Relaxed structures from a DFT study of Ge on Ta's site at the coherent twin boundary on (112) in Ta (Im-3m)

They can include metastable forms and reference structures, such as a clean host or a free molecule. Learned potentials proposed many of the starting structures, and made any amorphous part.

A guest at one site (GeTa155), relaxed in r2SCAN with the slip held:
156
Lattice="0 -9.348 0 8.5867 4.674 0 0 0 35.1495" pbc="T T T"
Ta 0.505 -7.011 0.66
Ta 3.367 -7.011 0.665
Ta 0.509 -2.337 0.655
Ta 3.368 -2.337 0.66
Ta 6.225 -2.337 0.663
Ta 6.231 2.337 0.662
Ta 2.414 -4.678 2.013
Ta 5.278 -4.678 2.017
Ta 8.141 -4.676 2.005
Ta 2.414 0.004 2.013
Ta 5.278 0.004 2.017
Ta 8.141 0.002 2.005
Ta 7.168 -2.337 3.345
Ta 1.444 -7.011 3.368
Ta 1.454 -2.337 3.359
Ta 4.311 -2.337 3.367
Ta 4.316 2.337 3.358
Ta 7.175 2.337 3.359
Ta 0.479 -4.666 4.705
Ta 3.34 -4.684 4.729
Ta 6.204 -4.679 4.716
Ta 0.479 -0.008 4.705
Ta 3.34 0.01 4.729
Ta 6.204 0.005 4.716
Ta 2.39 -2.337 6.042
Ta 8.079 -2.337 6.025
Ta 2.364 -7.011 6.077
Ta 5.244 -2.337 6.068
Ta 5.208 2.337 6.075
Ta 8.098 2.337 6.064
Ta 1.412 -4.659 7.358
Ta 4.262 -4.679 7.401
Ta 7.124 -4.697 7.362
Ta 1.412 -0.015 7.358
Ta 4.262 0.005 7.401
Ta 7.124 0.023 7.362
Ge 0.524 -7.011 8.671
Ta 3.378 -7.011 8.819
Ta 0.554 -2.337 8.761
Ta 3.407 -2.337 8.769
Ta 6.3 -2.337 8.767
Ta 6.29 2.337 8.778
Ta 2.036 -4.707 10.109
Ta 4.889 -4.671 10.126
Ta 7.743 -4.646 10.089
Ta 2.036 0.033 10.109
Ta 4.889 -0.003 10.126
Ta 7.743 -0.028 10.089
Ta 0.083 -7.011 11.452
Ta 0.021 -2.337 11.505
Ta 2.883 -2.337 11.519
Ta 5.763 -2.337 11.506
Ta 5.772 2.337 11.527
Ta 2.96 -7.011 11.59
Ta 0.981 -4.696 12.808
Ta 3.848 -4.652 12.836
Ta 6.723 -4.661 12.812
Ta 0.981 0.022 12.808
Ta 3.848 -0.022 12.836
Ta 6.723 -0.013 12.812
Ta 1.937 -7.011 14.193
Ta 1.934 -2.337 14.167
Ta 4.803 -2.337 14.18
Ta 7.673 -2.337 14.178
Ta 4.807 2.337 14.189
Ta 7.666 2.337 14.168
Ta 0.03 -4.676 15.516
Ta 2.892 -4.669 15.531
Ta 5.758 -4.668 15.522
Ta 0.03 0.002 15.516
Ta 2.892 -0.005 15.531
Ta 5.758 -0.006 15.522
Ta 0.977 -7.011 16.871
Ta 3.84 -7.011 16.88
Ta 0.968 -2.337 16.869
Ta 3.831 -2.337 16.88
Ta 6.697 -2.337 16.876
Ta 6.696 2.337 16.863
Ta 1.917 -4.671 18.226
Ta 4.781 -4.671 18.23
Ta 7.641 -4.675 18.224
Ta 1.917 -0.003 18.226
Ta 4.781 -0.003 18.23
Ta 7.641 0.001 18.224
Ta 0.002 -7.011 19.574
Ta 2.864 -7.011 19.575
Ta 2.861 -2.337 19.579
Ta 5.727 -2.337 19.577
Ta 5.723 2.337 19.575
Ta 8.584 2.337 19.573
Ta 0.95 -4.673 20.924
Ta 3.812 -4.674 20.928
Ta 6.675 -4.674 20.924
Ta 0.95 -0.001 20.924
Ta 3.812 0 20.928
Ta 6.675 0 20.924
Ta 1.909 -7.011 22.274
Ta 1.909 -2.337 22.277
Ta 4.773 -2.337 22.277
Ta 7.635 -2.337 22.275
Ta 4.77 2.337 22.279
Ta 7.631 2.337 22.276
Ta 0.013 -4.673 23.63
Ta 2.875 -4.675 23.631
Ta 5.737 -4.675 23.632
Ta 0.013 -0.001 23.63
Ta 2.875 0.001 23.631
Ta 5.737 0.001 23.632
Ta 0.966 -7.011 24.937
Ta 3.827 -7.011 24.938
Ta 0.966 -2.337 24.936
Ta 3.829 -2.337 24.938
Ta 6.69 -2.337 24.938
Ta 6.69 2.337 24.938
Ta 1.828 -4.674 26.343
Ta 4.691 -4.674 26.345
Ta 7.553 -4.674 26.343
Ta 1.828 0 26.343
Ta 4.691 0 26.345
Ta 7.553 0 26.343
Ta 0.415 -7.011 27.692
Ta 3.278 -7.011 27.693
Ta 0.418 -2.337 27.691
Ta 3.281 -2.337 27.694
Ta 6.142 -2.337 27.694
Ta 6.14 2.337 27.694
Ta 2.429 -4.673 29.093
Ta 5.291 -4.674 29.094
Ta 8.154 -4.674 29.092
Ta 2.429 -0.001 29.093
Ta 5.291 0 29.094
Ta 8.154 0 29.092
Ta 1.481 -7.011 30.402
Ta 1.48 -2.337 30.402
Ta 4.343 -2.337 30.405
Ta 7.205 -2.337 30.403
Ta 4.343 2.337 30.403
Ta 7.205 2.337 30.401
Ta 0.515 -4.674 31.756
Ta 3.378 -4.674 31.76
Ta 6.24 -4.674 31.758
Ta 0.515 0 31.756
Ta 3.378 0 31.76
Ta 6.24 0 31.758
Ta 2.419 -7.011 33.109
Ta 2.418 -2.337 33.109
Ta 5.28 -2.337 33.112
Ta 8.143 -2.337 33.107
Ta 5.281 2.337 33.108
Ta 8.143 2.337 33.105
Ta 1.461 -4.675 34.456
Ta 4.322 -4.675 34.461
Ta 7.185 -4.675 34.455
Ta 1.461 0.001 34.456
Ta 4.322 0.001 34.461
Ta 7.185 0.001 34.455

A guest at one site (GeTa155), relaxed in r2SCAN with the slip held:
156
Lattice="0 -9.348 0 8.5867 4.674 0 0 0 35.1495" pbc="T T T"
Ta 0.482 -7.007 0.652
Ta 3.343 -7.013 0.661
Ta 0.482 -2.341 0.652
Ta 3.343 -2.335 0.661
Ta 6.206 -2.331 0.669
Ta 6.206 2.331 0.669
Ta 2.404 -4.674 1.999
Ta 5.259 -4.674 2.013
Ta 8.112 -4.674 1.987
Ta 2.397 0 2.02
Ta 5.272 0 2.007
Ta 8.126 0 2.021
Ta 1.452 -6.998 3.348
Ta 1.452 -2.35 3.348
Ta 4.316 -2.329 3.377
Ta 7.179 -2.339 3.375
Ta 4.316 2.329 3.377
Ta 7.179 2.339 3.375
Ta 0.485 0 4.624
Ta 0.511 -4.674 4.717
Ta 3.398 -4.674 4.69
Ta 6.256 -4.674 4.728
Ta 3.34 0 4.719
Ta 6.195 0 4.719
Ta 2.436 -6.97 6.033
Ta 2.436 -2.378 6.033
Ta 8.151 -2.335 6.048
Ta 8.151 2.335 6.048
Ta 5.284 -2.349 6.082
Ta 5.284 2.349 6.082
Ge 1.513 0 7.208
Ta 1.476 -4.674 7.359
Ta 4.34 -4.674 7.376
Ta 7.296 -4.674 7.432
Ta 4.341 0 7.361
Ta 7.216 0 7.364
Ta 0.616 -7.036 8.739
Ta 0.616 -2.312 8.739
Ta 3.483 -6.992 8.77
Ta 3.483 -2.356 8.77
Ta 6.343 -2.339 8.781
Ta 6.343 2.339 8.781
Ta 1.924 0 10.045
Ta 1.981 -4.674 10.102
Ta 4.858 0 10.085
Ta 7.735 0 10.106
Ta 4.815 -4.674 10.16
Ta 7.597 -4.674 10.229
Ta 2.821 -7.046 11.488
Ta 2.821 -2.302 11.488
Ta 5.691 -2.336 11.517
Ta 8.565 -2.338 11.489
Ta 5.691 2.336 11.517
Ta 8.565 2.338 11.489
Ta 0.931 -4.674 12.815
Ta 3.779 -4.674 12.832
Ta 0.95 0 12.801
Ta 3.816 0 12.797
Ta 6.668 0 12.83
Ta 6.644 -4.674 12.862
Ta 1.918 -7.014 14.164
Ta 1.918 -2.334 14.164
Ta 4.776 -2.329 14.182
Ta 7.644 -2.331 14.179
Ta 4.776 2.329 14.182
Ta 7.644 2.331 14.179
Ta 0.018 -4.674 15.527
Ta 2.882 -4.674 15.522
Ta 5.746 -4.674 15.531
Ta 0.026 0 15.52
Ta 2.888 0 15.517
Ta 5.745 0 15.536
Ta 0.985 -7.012 16.874
Ta 3.846 -7.013 16.877
Ta 0.985 -2.336 16.874
Ta 3.846 -2.335 16.877
Ta 6.711 -2.338 16.883
Ta 6.711 2.338 16.883
Ta 1.94 -4.674 18.221
Ta 4.804 -4.674 18.228
Ta 7.666 -4.674 18.233
Ta 1.939 0 18.224
Ta 4.801 0 18.232
Ta 7.663 0 18.233
Ta 0.033 -7.011 19.578
Ta 2.895 -7.011 19.575
Ta 0.033 -2.337 19.578
Ta 2.895 -2.337 19.575
Ta 5.757 -2.337 19.581
Ta 5.757 2.337 19.581
Ta 0.99 -4.674 20.927
Ta 3.851 -4.674 20.927
Ta 6.714 -4.674 20.93
Ta 0.989 0 20.928
Ta 3.852 0 20.929
Ta 6.715 0 20.931
Ta 1.949 -7.011 22.277
Ta 1.949 -2.337 22.277
Ta 4.811 -2.337 22.28
Ta 7.673 -2.337 22.281
Ta 4.811 2.337 22.28
Ta 7.673 2.337 22.281
Ta 0.051 -4.674 23.634
Ta 2.913 -4.674 23.632
Ta 5.776 -4.674 23.635
Ta 0.052 0 23.634
Ta 2.914 0 23.632
Ta 5.775 0 23.636
Ta 1.001 -7.011 24.943
Ta 3.864 -7.011 24.943
Ta 1.001 -2.337 24.943
Ta 3.864 -2.337 24.943
Ta 6.725 -2.338 24.946
Ta 6.725 2.338 24.946
Ta 1.848 -4.674 26.344
Ta 4.711 -4.674 26.345
Ta 7.574 -4.674 26.345
Ta 1.847 0 26.341
Ta 4.71 0 26.345
Ta 7.571 0 26.345
Ta 0.394 -7.012 27.692
Ta 3.256 -7.011 27.691
Ta 0.394 -2.336 27.692
Ta 3.256 -2.337 27.691
Ta 6.118 -2.337 27.694
Ta 6.118 2.337 27.694
Ta 2.393 -4.674 29.098
Ta 5.256 -4.674 29.102
Ta 8.116 -4.674 29.102
Ta 2.394 0 29.095
Ta 5.256 0 29.1
Ta 8.118 0 29.098
Ta 1.44 -7.012 30.404
Ta 1.44 -2.336 30.404
Ta 4.303 -2.336 30.407
Ta 7.165 -2.337 30.408
Ta 4.303 2.336 30.407
Ta 7.165 2.337 30.408
Ta 0.473 -4.674 31.759
Ta 3.337 -4.674 31.758
Ta 6.199 -4.674 31.764
Ta 0.476 0 31.758
Ta 3.337 0 31.76
Ta 6.197 0 31.76
Ta 2.377 -7.011 33.105
Ta 2.377 -2.337 33.105
Ta 5.238 -2.335 33.112
Ta 8.102 -2.338 33.109
Ta 5.238 2.335 33.112
Ta 8.102 2.338 33.109
Ta 1.429 -4.674 34.454
Ta 4.288 -4.674 34.459
Ta 7.147 -4.674 34.471
Ta 1.429 0 34.46
Ta 4.289 0 34.469
Ta 7.15 0 34.464

A guest at one site (GeTa155), relaxed in r2SCAN with the slip held:
156
Lattice="0 -9.348 0 8.5867 4.674 0 0 0 35.1495" pbc="T T T"
Ta 6.218 2.337 0.64
Ta 0.492 -7.011 0.653
Ta 3.35 -7.011 0.669
Ta 0.493 -2.337 0.666
Ta 3.356 -2.337 0.662
Ta 6.215 -2.337 0.671
Ta 2.399 -4.671 2.018
Ta 5.261 -4.681 2.021
Ta 8.129 -4.666 2.009
Ta 2.399 -0.003 2.018
Ta 5.261 0.007 2.021
Ta 8.129 -0.008 2.009
Ta 4.316 -2.337 3.343
Ta 7.144 2.337 3.341
Ta 1.455 -7.011 3.361
Ta 1.441 -2.337 3.364
Ta 7.184 -2.337 3.37
Ta 4.308 2.337 3.355
Ta 0.48 -4.664 4.689
Ta 3.362 -4.668 4.704
Ta 6.22 -4.668 4.708
Ta 0.48 -0.01 4.689
Ta 3.362 -0.006 4.704
Ta 6.22 -0.006 4.708
Ge 2.435 -7.011 6.09
Ta 2.386 -2.337 6.05
Ta 5.234 -2.337 6.053
Ta 8.129 -2.337 6.058
Ta 5.275 2.337 6.053
Ta 8.134 2.337 6.054
Ta 1.432 -4.661 7.344
Ta 1.432 -0.013 7.344
Ta 4.289 -4.692 7.371
Ta 7.163 -4.674 7.358
Ta 4.289 0.018 7.371
Ta 7.163 0 7.358
Ta 0.591 -7.011 8.759
Ta 3.468 -7.011 8.791
Ta 0.587 -2.337 8.78
Ta 3.462 -2.337 8.752
Ta 6.344 -2.337 8.769
Ta 6.311 2.337 8.759
Ta 2.021 -4.675 10.101
Ta 4.888 -4.673 10.102
Ta 7.752 -4.676 10.109
Ta 2.021 0.001 10.101
Ta 4.888 -0.001 10.102
Ta 7.752 0.002 10.109
Ta 0.014 -7.011 11.507
Ta 2.88 -7.011 11.52
Ta 0.011 -2.337 11.521
Ta 2.873 -2.337 11.505
Ta 5.739 -2.337 11.513
Ta 5.733 2.337 11.513
Ta 0.967 -4.673 12.819
Ta 3.83 -4.672 12.818
Ta 6.69 -4.672 12.824
Ta 0.967 -0.001 12.819
Ta 3.83 -0.002 12.818
Ta 6.69 -0.002 12.824
Ta 1.933 -7.011 14.171
Ta 1.932 -2.337 14.174
Ta 4.793 -2.337 14.175
Ta 7.657 -2.337 14.175
Ta 4.792 2.337 14.175
Ta 7.653 2.337 14.176
Ta 0.023 -4.674 15.527
Ta 2.886 -4.673 15.527
Ta 5.748 -4.673 15.528
Ta 0.023 0 15.527
Ta 2.886 -0.001 15.527
Ta 5.748 -0.001 15.528
Ta 0.977 -7.011 16.874
Ta 3.837 -7.011 16.878
Ta 0.978 -2.337 16.877
Ta 3.839 -2.337 16.875
Ta 6.702 -2.337 16.878
Ta 6.7 2.337 16.877
Ta 1.925 -4.674 18.225
Ta 4.788 -4.674 18.226
Ta 7.65 -4.674 18.227
Ta 1.925 0 18.225
Ta 4.788 0 18.226
Ta 7.65 0 18.227
Ta 0.01 -7.011 19.576
Ta 2.872 -7.011 19.578
Ta 0.011 -2.337 19.577
Ta 2.872 -2.337 19.578
Ta 5.735 -2.337 19.578
Ta 5.735 2.337 19.578
Ta 0.965 -4.674 20.927
Ta 3.827 -4.674 20.928
Ta 6.689 -4.674 20.928
Ta 0.965 0 20.927
Ta 3.827 0 20.928
Ta 6.689 0 20.928
Ta 1.923 -7.011 22.278
Ta 1.923 -2.337 22.277
Ta 4.785 -2.337 22.278
Ta 7.648 -2.337 22.278
Ta 4.785 2.337 22.278
Ta 7.647 2.337 22.277
Ta 0.026 -4.674 23.633
Ta 2.888 -4.674 23.633
Ta 5.751 -4.674 23.634
Ta 0.026 0 23.633
Ta 2.888 0 23.633
Ta 5.751 0 23.634
Ta 0.977 -7.011 24.94
Ta 3.839 -7.011 24.941
Ta 0.978 -2.337 24.94
Ta 3.84 -2.337 24.941
Ta 6.701 -2.337 24.941
Ta 6.703 2.337 24.941
Ta 1.834 -4.674 26.344
Ta 4.697 -4.674 26.345
Ta 7.559 -4.674 26.344
Ta 1.834 0 26.344
Ta 4.697 0 26.345
Ta 7.559 0 26.344
Ta 0.406 -7.011 27.694
Ta 3.269 -7.011 27.695
Ta 0.407 -2.337 27.693
Ta 3.268 -2.337 27.694
Ta 6.13 -2.337 27.695
Ta 6.131 2.337 27.693
Ta 2.413 -4.674 29.097
Ta 5.275 -4.675 29.098
Ta 8.138 -4.674 29.097
Ta 2.413 0 29.097
Ta 5.275 0.001 29.098
Ta 8.138 0 29.097
Ta 1.464 -7.011 30.404
Ta 1.463 -2.337 30.405
Ta 4.326 -2.337 30.405
Ta 7.188 -2.337 30.406
Ta 4.326 2.337 30.406
Ta 7.188 2.337 30.403
Ta 0.498 -4.675 31.757
Ta 3.36 -4.674 31.759
Ta 6.222 -4.674 31.758
Ta 0.498 0.001 31.757
Ta 3.36 0 31.759
Ta 6.222 0 31.758
Ta 2.401 -7.011 33.116
Ta 2.404 -2.337 33.112
Ta 5.26 -2.337 33.108
Ta 8.121 -2.337 33.113
Ta 5.262 2.337 33.109
Ta 8.126 2.337 33.112
Ta 1.443 -4.674 34.462
Ta 4.305 -4.675 34.462
Ta 7.171 -4.675 34.462
Ta 1.443 0 34.462
Ta 4.305 0.001 34.462
Ta 7.171 0.001 34.462

A guest at one site (GeTa155), relaxed in r2SCAN with the slip held:
156
Lattice="0 -9.348 0 8.5867 4.674 0 0 0 35.1495" pbc="T T T"
Ta 0.486 -7.007 0.651
Ta 3.363 -7.001 0.657
Ta 0.486 -2.341 0.651
Ta 3.363 -2.347 0.657
Ta 6.219 -2.344 0.666
Ta 6.219 2.344 0.666
Ta 2.406 -4.674 2.004
Ta 5.252 -4.674 2.005
Ta 8.122 -4.674 2.007
Ge 2.413 0 2
Ta 5.284 0 1.999
Ta 8.153 0 2.005
Ta 1.445 -7.002 3.35
Ta 1.445 -2.346 3.35
Ta 7.179 -2.333 3.345
Ta 7.179 2.333 3.345
Ta 4.322 -2.339 3.357
Ta 4.322 2.339 3.357
Ta 0.49 -4.674 4.71
Ta 3.365 -4.674 4.688
Ta 6.248 -4.674 4.709
Ta 0.501 0 4.702
Ta 3.362 0 4.709
Ta 6.217 0 4.688
Ta 2.401 -7.009 6.041
Ta 2.401 -2.339 6.041
Ta 5.258 -2.335 6.042
Ta 8.125 -2.342 6.041
Ta 5.258 2.335 6.042
Ta 8.125 2.342 6.041
Ta 4.305 -4.674 7.349
Ta 1.452 0 7.345
Ta 1.443 -4.674 7.36
Ta 7.162 -4.674 7.37
Ta 4.308 0 7.367
Ta 7.171 0 7.351
Ta 0.585 -7.011 8.758
Ta 3.445 -7.012 8.759
Ta 0.585 -2.337 8.758
Ta 3.445 -2.336 8.759
Ta 6.307 -2.338 8.757
Ta 6.307 2.338 8.757
Ta 2.017 -4.674 10.112
Ta 4.88 -4.674 10.105
Ta 7.741 -4.674 10.11
Ta 2.014 0 10.101
Ta 4.882 0 10.112
Ta 7.743 0 10.106
Ta 0.01 -7.01 11.513
Ta 2.873 -7.013 11.513
Ta 0.01 -2.338 11.513
Ta 2.873 -2.335 11.513
Ta 5.735 -2.339 11.515
Ta 5.735 2.339 11.515
Ta 0.962 -4.674 12.822
Ta 3.824 -4.674 12.821
Ta 6.686 -4.674 12.823
Ta 0.963 0 12.819
Ta 3.825 0 12.822
Ta 6.686 0 12.819
Ta 1.927 -7.011 14.176
Ta 1.927 -2.337 14.176
Ta 4.789 -2.337 14.176
Ta 7.651 -2.337 14.175
Ta 4.789 2.337 14.176
Ta 7.651 2.337 14.175
Ta 0.023 -4.674 15.527
Ta 2.885 -4.674 15.528
Ta 5.748 -4.674 15.527
Ta 0.023 0 15.526
Ta 2.885 0 15.527
Ta 5.748 0 15.527
Ta 0.978 -7.012 16.877
Ta 3.84 -7.011 16.877
Ta 0.978 -2.336 16.877
Ta 3.84 -2.337 16.877
Ta 6.702 -2.337 16.877
Ta 6.702 2.337 16.877
Ta 1.926 -4.674 18.229
Ta 4.788 -4.674 18.228
Ta 7.651 -4.674 18.229
Ta 1.927 0 18.229
Ta 4.789 0 18.229
Ta 7.651 0 18.228
Ta 0.013 -7.011 19.58
Ta 2.875 -7.012 19.58
Ta 0.013 -2.337 19.58
Ta 2.875 -2.336 19.58
Ta 5.738 -2.337 19.58
Ta 5.738 2.337 19.58
Ta 0.968 -4.674 20.93
Ta 3.83 -4.674 20.93
Ta 6.692 -4.674 20.93
Ta 0.968 0 20.93
Ta 3.83 0 20.931
Ta 6.692 0 20.929
Ta 1.926 -7.011 22.281
Ta 1.926 -2.337 22.281
Ta 4.788 -2.337 22.281
Ta 7.651 -2.337 22.281
Ta 4.788 2.337 22.281
Ta 7.651 2.337 22.281
Ta 0.03 -4.674 23.636
Ta 2.891 -4.674 23.637
Ta 5.754 -4.674 23.635
Ta 0.028 0 23.637
Ta 2.891 0 23.636
Ta 5.754 0 23.635
Ta 0.98 -7.012 24.945
Ta 3.842 -7.011 24.944
Ta 0.98 -2.336 24.945
Ta 3.842 -2.337 24.944
Ta 6.704 -2.337 24.943
Ta 6.704 2.337 24.943
Ta 1.833 -4.674 26.349
Ta 4.695 -4.674 26.348
Ta 1.837 0 26.348
Ta 4.698 0 26.348
Ta 7.558 0 26.347
Ta 7.559 -4.674 26.351
Ta 0.405 -7.012 27.697
Ta 3.266 -7.011 27.697
Ta 0.405 -2.336 27.697
Ta 3.266 -2.337 27.697
Ta 6.13 -2.337 27.696
Ta 6.13 2.337 27.696
Ta 2.413 -4.674 29.102
Ta 5.273 -4.674 29.098
Ta 8.134 -4.674 29.106
Ta 2.412 0 29.105
Ta 5.274 0 29.101
Ta 8.137 0 29.103
Ta 1.46 -7.011 30.411
Ta 1.46 -2.337 30.411
Ta 4.322 -2.335 30.41
Ta 7.187 -2.336 30.411
Ta 4.322 2.335 30.41
Ta 7.187 2.336 30.411
Ta 6.222 0 31.747
Ta 0.494 -4.674 31.768
Ta 3.356 -4.674 31.766
Ta 6.215 -4.674 31.768
Ta 0.491 0 31.756
Ta 3.352 0 31.773
Ta 2.393 -7.007 33.121
Ta 2.393 -2.341 33.121
Ta 5.256 -2.331 33.123
Ta 8.123 -2.341 33.116
Ta 5.256 2.331 33.123
Ta 8.123 2.341 33.116
Ta 4.312 -4.674 34.448
Ta 7.135 0 34.45
Ta 1.437 -4.674 34.471
Ta 7.175 -4.674 34.466
Ta 1.442 0 34.45
Ta 4.303 0 34.458

A guest at one site (GeTa155), relaxed in r2SCAN with the slip held:
156
Lattice="0 -9.348 0 8.5867 4.674 0 0 0 35.1495" pbc="T T T"
Ge 0.495 -7.011 0.655
Ta 3.368 -7.011 0.653
Ta 0.495 -2.337 0.655
Ta 3.341 -2.337 0.654
Ta 6.209 -2.337 0.656
Ta 6.237 2.337 0.655
Ta 2.417 -4.667 2.003
Ta 5.271 -4.68 1.993
Ta 8.127 -4.685 2.004
Ta 2.417 -0.007 2.003
Ta 5.271 0.006 1.993
Ta 8.127 0.011 2.004
Ta 1.463 -2.337 3.339
Ta 7.187 -2.337 3.346
Ta 4.315 2.337 3.344
Ta 1.458 -7.011 3.352
Ta 4.349 -2.337 3.358
Ta 7.175 2.337 3.362
Ta 0.506 -4.671 4.689
Ta 3.363 -4.676 4.69
Ta 6.229 -4.668 4.685
Ta 0.506 -0.003 4.689
Ta 3.363 0.003 4.69
Ta 6.229 -0.006 4.685
Ta 2.396 -2.337 6.043
Ta 8.125 -2.337 6.039
Ta 5.263 2.337 6.044
Ta 8.123 2.337 6.05
Ta 2.402 -7.011 6.056
Ta 5.254 -2.337 6.062
Ta 1.447 -4.673 7.357
Ta 4.307 -4.673 7.354
Ta 7.172 -4.671 7.354
Ta 1.447 -0.001 7.357
Ta 4.307 -0.001 7.354
Ta 7.172 -0.003 7.354
Ta 0.587 -7.011 8.755
Ta 3.453 -7.011 8.756
Ta 0.586 -2.337 8.76
Ta 3.449 -2.337 8.756
Ta 6.312 -2.337 8.758
Ta 6.314 2.337 8.763
Ta 2.018 -4.674 10.112
Ta 4.88 -4.673 10.109
Ta 7.742 -4.673 10.109
Ta 2.018 0 10.112
Ta 4.88 -0.001 10.109
Ta 7.742 -0.001 10.109
Ta 0.012 -7.011 11.512
Ta 2.873 -7.011 11.514
Ta 0.01 -2.337 11.512
Ta 2.872 -2.337 11.513
Ta 5.735 -2.337 11.514
Ta 5.735 2.337 11.512
Ta 0.961 -4.675 12.822
Ta 3.823 -4.673 12.821
Ta 6.686 -4.674 12.821
Ta 0.961 0.001 12.822
Ta 3.823 -0.001 12.821
Ta 6.686 0 12.821
Ta 1.927 -7.011 14.177
Ta 1.927 -2.337 14.177
Ta 4.788 -2.337 14.177
Ta 7.651 -2.337 14.176
Ta 4.789 2.337 14.176
Ta 7.651 2.337 14.176
Ta 0.023 -4.674 15.528
Ta 2.885 -4.674 15.528
Ta 5.747 -4.674 15.528
Ta 0.023 0 15.528
Ta 2.885 0 15.528
Ta 5.747 0 15.528
Ta 0.978 -7.011 16.878
Ta 3.839 -7.011 16.878
Ta 0.977 -2.337 16.878
Ta 3.84 -2.337 16.878
Ta 6.702 -2.337 16.878
Ta 6.702 2.337 16.877
Ta 1.926 -4.674 18.23
Ta 4.789 -4.674 18.229
Ta 7.651 -4.674 18.229
Ta 1.926 0 18.23
Ta 4.789 0 18.229
Ta 7.651 0 18.229
Ta 0.013 -7.011 19.581
Ta 2.876 -7.011 19.581
Ta 0.014 -2.337 19.581
Ta 2.876 -2.337 19.582
Ta 5.738 -2.337 19.581
Ta 5.738 2.337 19.58
Ta 0.968 -4.674 20.931
Ta 3.831 -4.674 20.931
Ta 6.693 -4.674 20.93
Ta 0.968 0 20.931
Ta 3.831 0 20.931
Ta 6.693 0 20.93
Ta 1.926 -7.011 22.283
Ta 1.926 -2.337 22.282
Ta 4.788 -2.337 22.282
Ta 7.651 -2.337 22.282
Ta 4.789 2.337 22.281
Ta 7.651 2.337 22.282
Ta 0.03 -4.675 23.637
Ta 2.892 -4.674 23.638
Ta 5.754 -4.675 23.638
Ta 0.03 0.001 23.637
Ta 2.892 0 23.638
Ta 5.754 0.001 23.638
Ta 0.979 -7.011 24.947
Ta 3.842 -7.011 24.945
Ta 0.981 -2.337 24.946
Ta 3.843 -2.337 24.947
Ta 6.704 -2.337 24.945
Ta 6.705 2.337 24.945
Ta 1.836 -4.675 26.35
Ta 4.697 -4.675 26.349
Ta 7.56 -4.674 26.346
Ta 1.836 0.001 26.35
Ta 4.697 0.001 26.349
Ta 7.56 0 26.346
Ta 0.403 -7.011 27.704
Ta 3.266 -7.011 27.7
Ta 0.404 -2.337 27.699
Ta 3.263 -2.337 27.696
Ta 6.125 -2.337 27.702
Ta 6.129 2.337 27.703
Ta 2.406 -4.677 29.105
Ta 5.271 -4.675 29.105
Ta 8.131 -4.675 29.102
Ta 2.406 0.003 29.105
Ta 5.271 0.001 29.105
Ta 8.131 0.001 29.102
Ta 1.452 -7.011 30.42
Ta 1.455 -2.337 30.409
Ta 4.314 -2.337 30.415
Ta 7.176 -2.337 30.403
Ta 4.323 2.337 30.397
Ta 7.181 2.337 30.416
Ta 0.484 -4.671 31.77
Ta 3.348 -4.68 31.774
Ta 6.214 -4.671 31.769
Ta 0.484 -0.003 31.77
Ta 3.348 0.006 31.774
Ta 6.214 -0.003 31.769
Ta 2.391 -7.011 33.113
Ta 2.403 -2.337 33.097
Ta 5.263 -2.337 33.115
Ta 8.119 -2.337 33.107
Ta 5.229 2.337 33.101
Ta 8.114 2.337 33.12
Ta 1.45 -4.663 34.454
Ta 4.306 -4.668 34.465
Ta 7.16 -4.681 34.456
Ta 1.45 -0.011 34.454
Ta 4.306 -0.006 34.465
Ta 7.16 0.007 34.456
